Relaxed structures: Ia-3 Y2O3(110) on F-43m SiC(110)

1 cell of Y2O3(110) on 6 of SiC(110), with [1-1-1] along [1-1-4]; the film is strained by +0.7% and +0.7% in the plane and −0.5% along its normal. The learned potential PET-MAD placed the film on the substrate, for up to three pairs of terminations. DFT then relaxed up to 6 Å on each side of the interface, with the rest of the substrate held and the rest of the film rigid, and the same atoms of each slab alone.

The strained slab of Ia-3 Y2O3(110) alone (60 O and 40 Y atoms), relaxed in r2SCAN+rVV10:
100
Lattice="3.0762 8.7007 0 -9.2285 0 0 0 0 30.24" pbc="T T F"
O 0.014 1.057 6.571
Y -5.773 5.368 6.645
O -0.252 8.281 6.608
O 1.257 5.375 6.682
Y 0.792 3.161 6.835
O -3.598 5.775 6.798
Y -2.244 7.506 6.84
O -6.1 3.319 6.912
Y -2.143 1.405 7.005
O -1.322 3.495 6.979
O -6.336 0.101 8.18
Y 0.786 6.871 8.199
O -6.089 6.674 8.323
Y -2.519 4.517 8.443
Y -8.604 0.19 8.507
O -3.531 2.499 8.473
O -1.44 6.575 8.598
O -1.619 0.313 8.845
Y -5.718 2.221 8.787
O -8.056 2.377 8.842
O -1.425 3.479 10.241
O 1.122 5.848 10.219
Y -2.692 7.657 10.201
O -3.548 5.508 10.33
Y -2.671 1.593 10.411
Y -5.759 5.922 10.426
O -6.085 3.705 10.48
O -4.88 0.999 10.577
Y 0.786 3.632 10.644
O -4.859 8.089 10.568
O -1.816 0.203 11.945
Y -2.277 4.697 12.021
O -1.666 6.961 12.023
O -7.827 2.063 12.181
Y -5.56 2.385 12.261
O -3.292 2.709 12.343
Y 0.593 6.736 12.262
Y -8.842 0.074 12.502
O -6.376 6.511 12.501
O -0.073 4.569 12.579
Y -2.684 1.16 13.884
O -5.019 1.069 14.046
O -6.231 3.75 13.961
O -3.158 5.375 13.965
Y 0.796 3.192 14.126
Y -2.284 7.545 14.124
O -4.495 7.967 14.201
O -0.47 1.308 14.289
O 0.051 7.651 14.283
Y -5.356 5.788 14.363
Y -5.36 2.527 15.747
O -0.217 4.471 15.669
O -3.027 2.353 15.752
O -6.622 6.881 15.9
Y -8.636 0.211 15.986
Y -2.484 4.558 15.986
O -7.573 2.241 16.073
Y 0.392 6.59 16.225
O -1.942 6.764 16.224
O -4.751 4.648 16.303
Y 0.389 3.332 17.61
O -5.016 1.47 17.692
O -4.497 7.816 17.684
O -0.472 1.154 17.772
Y -5.764 5.929 17.848
Y -2.682 1.574 17.851
O 0.053 8.048 17.927
O -1.809 3.744 18.008
O 1.264 5.37 18.012
Y -2.283 7.962 18.089
O -4.879 4.559 19.382
Y -8.431 0.355 19.474
O -7.829 2.612 19.468
O -1.68 6.409 19.641
Y -5.565 2.377 19.689
Y 0.583 6.745 19.702
O -6.375 7.072 19.776
Y -2.709 4.418 19.916
O -6.22 0.205 20.039
O -3.304 2.161 19.963
Y -5.792 5.549 21.348
O -0.125 1.067 21.396
O -0.081 8.109 21.444
O 1.138 5.432 21.451
Y 0.764 3.227 21.589
O -6.124 3.296 21.683
O -1.475 3.62 21.695
Y -2.265 7.535 21.674
O -3.548 5.645 21.752
Y -2.364 1.467 21.972
O -6.363 0.186 23.072
O -6.121 6.781 23.104
Y 0.828 6.967 23.135
Y -8.702 0.245 23.305
Y -2.518 4.591 23.283
O -3.682 2.699 23.4
Y -5.858 2.184 23.483
O -1.253 6.319 23.45
O -8.022 2.433 23.612
O -1.622 0.278 23.675

The interface (72 C, 60 O, 72 Si and 40 Y atoms), relaxed in r2SCAN+rVV10:
244
Lattice="3.0762 8.7007 0 -9.2285 0 0 0 0 50.4" pbc="T T F"
C -6.155 1.129 7.303
C -3.079 1.129 7.303
C -0.002 1.129 7.303
C -6.155 5.479 7.303
C -3.079 5.479 7.303
C -0.002 5.479 7.303
Si -7.694 1.952 7.54
Si -4.618 1.952 7.54
Si -1.542 1.952 7.54
Si -4.618 6.303 7.54
Si -1.542 6.303 7.54
Si 1.534 6.303 7.54
Si -6.154 0.003 8.772
Si -3.077 0.003 8.772
Si -0.001 0.003 8.772
C -7.692 3.291 8.81
C -4.616 3.291 8.81
C -1.54 3.291 8.81
Si -6.154 4.353 8.772
Si -3.077 4.353 8.772
Si -0.001 4.353 8.772
C -4.616 7.641 8.81
C -1.54 7.641 8.81
C 1.536 7.641 8.81
C -6.154 1.085 10.354
C -3.078 1.085 10.354
C -0.002 1.085 10.354
Si -7.692 2.173 10.38
Si -4.616 2.173 10.38
Si -1.539 2.173 10.38
C -6.154 5.435 10.354
C -3.078 5.435 10.354
C -0.002 5.435 10.354
Si -4.616 6.523 10.38
Si -1.539 6.523 10.38
Si 1.537 6.523 10.38
Si -6.153 0.003 11.895
Si -3.077 0.003 11.895
Si -0.001 0.003 11.895
C -7.692 3.267 11.899
C -4.616 3.267 11.899
C -1.54 3.267 11.899
Si -6.153 4.353 11.895
Si -3.077 4.353 11.895
Si -0.001 4.353 11.895
C -4.616 7.617 11.899
C -1.54 7.617 11.899
C 1.536 7.617 11.899
C -6.152 1.088 13.433
C -3.076 1.088 13.433
C 0 1.088 13.433
Si -7.69 2.175 13.433
Si -4.614 2.175 13.433
Si -1.538 2.175 13.433
C -6.152 5.438 13.433
C -3.076 5.438 13.433
C 0 5.438 13.433
Si -4.614 6.526 13.433
Si -1.538 6.526 13.433
Si 1.538 6.526 13.433
Si -6.152 0 14.971
Si -3.076 0 14.971
Si 0 0 14.971
C -7.69 3.263 14.971
C -4.614 3.263 14.971
C -1.538 3.263 14.971
Si -6.152 4.35 14.971
Si -3.076 4.35 14.971
Si 0 4.35 14.971
C -4.614 7.613 14.971
C -1.538 7.613 14.971
C 1.538 7.613 14.971
C -6.152 1.088 16.509
C -3.076 1.088 16.509
C 0 1.088 16.509
Si -7.69 2.175 16.509
Si -4.614 2.175 16.509
Si -1.538 2.175 16.509
C -6.152 5.438 16.509
C -3.076 5.438 16.509
C 0 5.438 16.509
Si -4.614 6.526 16.509
Si -1.538 6.526 16.509
Si 1.538 6.526 16.509
Si -6.152 0 18.048
Si -3.076 0 18.048
Si 0 0 18.048
C -7.69 3.263 18.048
C -4.614 3.263 18.048
C -1.538 3.263 18.048
Si -6.152 4.35 18.048
Si -3.076 4.35 18.048
Si 0 4.35 18.048
C -4.614 7.613 18.048
C -1.538 7.613 18.048
C 1.538 7.613 18.048
C -6.147 1.085 19.582
C -3.079 1.091 19.587
C -0.001 1.097 19.583
Si -7.684 2.179 19.59
Si -4.614 2.187 19.59
Si -1.543 2.184 19.594
C -6.15 5.435 19.599
C -3.082 5.443 19.595
C 0.004 5.436 19.586
Si -4.622 6.53 19.596
Si -1.539 6.517 19.584
Si 1.546 6.523 19.584
Si -0.007 0.011 21.117
C -7.669 3.256 21.134
C -4.614 3.265 21.12
C -1.558 3.281 21.13
Si 0.01 4.325 21.102
Si -3.095 4.371 21.149
C -4.629 7.608 21.139
C -1.525 7.583 21.134
C 1.544 7.598 21.116
Si -3.074 8.669 21.089
Si 0.01 8.684 21.1
Si -6.14 4.361 21.161
C -6.115 1.079 22.635
C -0.02 1.169 22.614
C -3.083 1.113 22.66
Si -7.663 2.153 22.687
Si -4.612 2.192 22.681
Si -1.556 2.225 22.711
C 0.038 5.41 22.686
C -3.103 5.468 22.728
Si -1.526 6.458 22.687
Si 1.563 6.509 22.683
C -6.15 5.437 22.755
Si -4.64 6.557 22.753
Si 0.061 4.02 23.928
Si -3.035 8.432 23.872
Si -0.012 8.49 23.921
Si -0.066 0.115 24.103
C -4.618 3.234 24.141
C 1.549 7.689 24.098
C -1.554 3.343 24.233
Si -3.141 4.282 24.216
C -1.505 7.538 24.238
C -4.659 7.783 24.195
C -7.645 3.152 24.256
Si -6.147 4.237 24.277
O -0.242 0.78 25.634
O -6.108 4.875 25.822
O -3.242 4.893 25.816
Y 2.392 7.125 26.247
Y -1.206 5.6 26.264
Y -7.339 0.776 26.354
Y -4.453 3.023 26.548
O -5.219 0.994 26.631
O 0.802 5.823 26.742
O -4.95 7.696 27.197
Y -7.59 4.158 27.803
Y -0.99 1.731 27.924
O -1.943 6.709 27.946
O 1.272 8.325 27.895
O -0.731 3.995 27.958
O -7.912 1.944 28.112
O -3.146 2.175 28.174
Y -4.067 6.057 28.158
Y -4.032 0.031 28.277
O -5.323 4.139 28.29
O 1.363 5.229 29.697
Y -0.968 5.409 29.696
O -5.061 7.305 29.746
O -5.318 1.063 29.854
Y 1.902 7.485 29.938
Y -4.24 3.075 29.973
O -3.176 5.112 30.042
Y -7.529 0.765 30.144
O -0.609 1.004 30.093
O -0.357 7.551 30.227
O -3.188 1.988 31.638
O -0.631 4.343 31.645
Y -4.454 6.205 31.563
O -5.315 4.027 31.725
Y -4.455 0.101 31.801
Y -7.526 4.447 31.805
O -7.867 2.22 31.88
Y -0.974 2.134 32.042
O -6.652 6.617 31.962
O -3.579 8.243 31.966
O -0.507 7.426 33.348
Y -4.044 3.22 33.425
O -3.434 5.484 33.427
O -0.366 0.586 33.585
Y -7.327 0.907 33.665
O -5.059 1.232 33.747
Y -1.174 5.258 33.666
O 1.085 5.034 33.904
Y 1.695 7.297 33.906
O -1.84 3.092 33.983
Y -1.374 8.383 35.288
O -7.999 2.272 35.364
O -4.925 3.898 35.369
O -3.71 8.293 35.45
Y -0.971 1.715 35.529
Y -4.051 6.068 35.527
O -6.262 6.49 35.605
O -1.717 6.173 35.686
O 0.839 8.531 35.693
Y -7.123 4.31 35.767
O -1.984 2.993 37.073
O -4.794 0.876 37.156
Y -7.128 1.05 37.151
O 0.839 5.404 37.304
Y -4.251 3.08 37.39
Y 1.901 7.434 37.39
O -0.111 0.764 37.477
Y -1.375 5.113 37.629
O -3.709 5.286 37.627
O -6.519 3.171 37.707
Y -1.386 1.87 39.012
O -6.247 6.327 39.072
O -3.708 8.669 39.087
Y -4.443 0.097 39.23
Y -7.543 4.44 39.246
O 0.832 8.369 39.168
O -1.713 6.575 39.322
O -3.591 2.288 39.434
O -0.506 3.903 39.409
Y -4.028 6.483 39.453
O -0.34 1.085 40.816
O -6.685 3.028 40.813
Y 2.103 7.527 40.869
O -3.421 4.945 41.056
Y -7.319 0.87 41.156
Y -1.124 5.273 41.216
O 1.119 5.555 41.185
O -5.042 0.653 41.337
Y -4.438 2.947 41.462
O -4.922 7.401 41.474
O -0.56 3.808 42.681
Y -7.539 3.88 42.663
O 1.204 8.242 42.743
Y -0.947 1.701 42.826
Y -4.034 6.018 42.82
O -1.946 6.707 42.865
O -3.193 2.001 42.983
Y -0.835 8.626 43.024
O -7.931 1.73 43.087
O -5.42 4.391 43.056

The strained slab of Ia-3 Y2O3(110) alone (60 O and 40 Y atoms), relaxed in r2SCAN+rVV10:
100
Lattice="3.0762 8.7007 0 -9.2285 0 0 0 0 30.24" pbc="T T F"
O -0.402 1.078 6.628
O -6.668 3.028 6.564
O -3.251 4.688 6.804
Y 2.177 7.656 6.767
Y -7.35 0.991 6.941
O 0.967 5.783 6.857
Y -1.204 5.305 6.968
O -5.148 0.741 7.146
Y -4.562 2.949 7.118
O -5.002 7.472 7.187
Y -7.539 4.122 8.277
O -1.85 6.632 8.491
O -0.633 4.003 8.552
Y -4.059 6.053 8.577
O 1.228 8.288 8.561
Y -1.01 1.759 8.656
O -7.912 1.882 8.846
O -3.214 2.144 8.793
O -5.334 4.186 8.8
Y -4.084 0.018 8.899
O -5.064 7.341 10.204
O 1.351 5.246 10.279
Y -0.972 5.434 10.328
O -5.334 1.074 10.46
Y -4.266 3.107 10.543
O -3.196 5.13 10.599
Y 1.9 7.448 10.557
Y -7.545 0.776 10.77
O -0.64 0.959 10.772
O -0.387 7.53 10.855
O -3.195 2.005 12.227
O -0.637 4.359 12.234
Y -4.461 6.222 12.152
O -5.322 4.043 12.314
Y -4.462 0.118 12.39
Y -7.532 4.464 12.394
O -7.874 2.237 12.469
Y -0.98 2.151 12.631
O -6.659 6.634 12.55
O -3.586 8.26 12.555
O -0.514 7.443 13.937
Y -4.051 3.237 14.013
O -3.441 5.501 14.016
O -0.373 0.603 14.174
Y -7.334 0.924 14.254
O -5.066 1.249 14.336
Y -1.181 5.275 14.255
O 1.079 5.051 14.493
Y 1.689 7.314 14.495
O -1.847 3.109 14.572
Y -1.381 8.4 15.877
O -8.005 2.289 15.953
O -4.932 3.915 15.958
O -3.717 8.309 16.038
Y -0.978 1.731 16.118
Y -4.058 6.085 16.116
O -6.269 6.506 16.194
O -1.723 6.19 16.275
O 0.832 8.548 16.282
Y -7.13 4.327 16.356
O -4.801 0.892 17.745
Y -7.135 1.066 17.739
O -1.991 3.01 17.662
O 0.832 5.421 17.893
Y -4.258 3.097 17.979
Y 1.894 7.451 17.979
O -0.118 0.78 18.065
Y -1.382 5.13 18.218
O -3.716 5.303 18.216
O -6.526 3.187 18.296
Y -1.393 1.886 19.601
O -6.254 6.344 19.66
O -3.715 8.685 19.676
Y -4.45 0.114 19.819
Y -7.55 4.457 19.834
O 0.825 8.385 19.756
O -1.72 6.592 19.91
O -3.598 2.305 20.023
O -0.512 3.919 19.998
Y -4.035 6.5 20.042
O -0.347 1.101 21.405
O -6.692 3.045 21.402
Y 2.096 7.544 21.458
O -3.427 4.962 21.645
Y -7.326 0.887 21.745
Y -1.131 5.29 21.805
O 1.112 5.572 21.774
O -5.049 0.67 21.926
Y -4.445 2.963 22.051
O -4.929 7.418 22.063
O -0.567 3.825 23.27
Y -7.546 3.896 23.252
O 1.197 8.259 23.332
Y -0.954 1.718 23.415
Y -4.041 6.035 23.409
O -1.953 6.724 23.454
O -3.2 2.017 23.571
O -5.426 4.408 23.645
Y -0.842 8.643 23.613
O -7.938 1.747 23.676
